Relaxed structures: BeZnTe2

A uniaxial stress strained BeZnTe2 along [110]. Positive strain is tensile. Indices refer to the conventional cell of the ordered crystal (P-4m2). On the cubic axes of the simpler crystal in which Be and Zn aren't told apart, [110] is of the type <100>. The atoms and the rest of the lattice relaxed, so that the only stress is the imposed one.

BeZnTe2 (P-4m2), relaxed in r2SCAN (VASP):
{"group": "P-4m2", "cell": {"a": 4.152, "c": 5.926}, "sites": [["Be", "1c", 0.5, 0.5, 0.5], ["Te", "2g", 0, 0.5, 0.2702], ["Zn", "1a", 0, 0, 0]]}

BeZnTe2 (P-4m2), -1.6% uniaxial strain along [110], relaxed in r2SCAN (VASP):
{"group": "C222", "cell": {"a": 5.778, "b": 5.903, "c": 5.957}, "sites": [["Be", "2c", 0, 0.5, 0.5], ["Te", "4k", 0.25, 0.25, 0.2703], ["Zn", "2a", 0, 0, 0]]}

BeZnTe2 (P-4m2), -1.6% uniaxial strain along [110], relaxed in PBEsol (VASP):
{"group": "C222", "cell": {"a": 5.733, "b": 5.858, "c": 5.908}, "sites": [["Be", "2c", 0, 0.5, 0.5], ["Te", "4k", 0.25, 0.25, 0.2712], ["Zn", "2a", 0, 0, 0]]}

BeZnTe2 (P-4m2), -0.8% uniaxial strain along [110], relaxed in r2SCAN (VASP):
{"group": "C222", "cell": {"a": 5.825, "b": 5.887, "c": 5.941}, "sites": [["Be", "2c", 0, 0.5, 0.5], ["Te", "4k", 0.25, 0.25, 0.2702], ["Zn", "2a", 0, 0, 0]]}

BeZnTe2 (P-4m2), -0.8% uniaxial strain along [110], relaxed in PBEsol (VASP):
{"group": "C222", "cell": {"a": 5.779, "b": 5.842, "c": 5.893}, "sites": [["Be", "2c", 0, 0.5, 0.5], ["Te", "4k", 0.25, 0.25, 0.2712], ["Zn", "2a", 0, 0, 0]]}

BeZnTe2 (P-4m2), +0.8% uniaxial strain along [110], relaxed in r2SCAN (VASP):
{"group": "C222", "cell": {"a": 5.86, "b": 5.919, "c": 5.909}, "sites": [["Be", "2c", 0, 0.5, 0.5], ["Te", "4k", 0.25, 0.25, 0.7298], ["Zn", "2a", 0, 0, 0]]}

BeZnTe2 (P-4m2), +0.8% uniaxial strain along [110], relaxed in PBEsol (VASP):
{"group": "C222", "cell": {"a": 5.811, "b": 5.873, "c": 5.863}, "sites": [["Be", "2c", 0, 0.5, 0.5], ["Te", "4k", 0.25, 0.25, 0.7288], ["Zn", "2a", 0, 0, 0]]}

BeZnTe2 (P-4m2), +1.6% uniaxial strain along [110], relaxed in r2SCAN (VASP):
{"group": "C222", "cell": {"a": 5.845, "b": 5.966, "c": 5.894}, "sites": [["Be", "2c", 0, 0.5, 0.5], ["Te", "4k", 0.25, 0.25, 0.7298], ["Zn", "2a", 0, 0, 0]]}

BeZnTe2 (P-4m2), +1.6% uniaxial strain along [110], relaxed in PBEsol (VASP):
{"group": "C222", "cell": {"a": 5.796, "b": 5.919, "c": 5.848}, "sites": [["Be", "2c", 0, 0.5, 0.5], ["Te", "4k", 0.25, 0.25, 0.7288], ["Zn", "2a", 0, 0, 0]]}

BeZnTe2 (P-4m2), +1.6% uniaxial strain along [110], other dimensions held, relaxed in r2SCAN (VASP):
{"group": "C222", "cell": {"a": 5.872, "b": 5.966, "c": 5.926}, "sites": [["Be", "2c", 0, 0.5, 0.5], ["Te", "4k", 0.25, 0.25, 0.7299], ["Zn", "2a", 0, 0, 0]]}

BeZnTe2 (P-4m2), +1.6% uniaxial strain along [110], other dimensions held, relaxed in PBEsol (VASP):
{"group": "C222", "cell": {"a": 5.826, "b": 5.919, "c": 5.877}, "sites": [["Be", "2c", 0, 0.5, 0.5], ["Te", "4k", 0.25, 0.25, 0.729], ["Zn", "2a", 0, 0, 0]]}
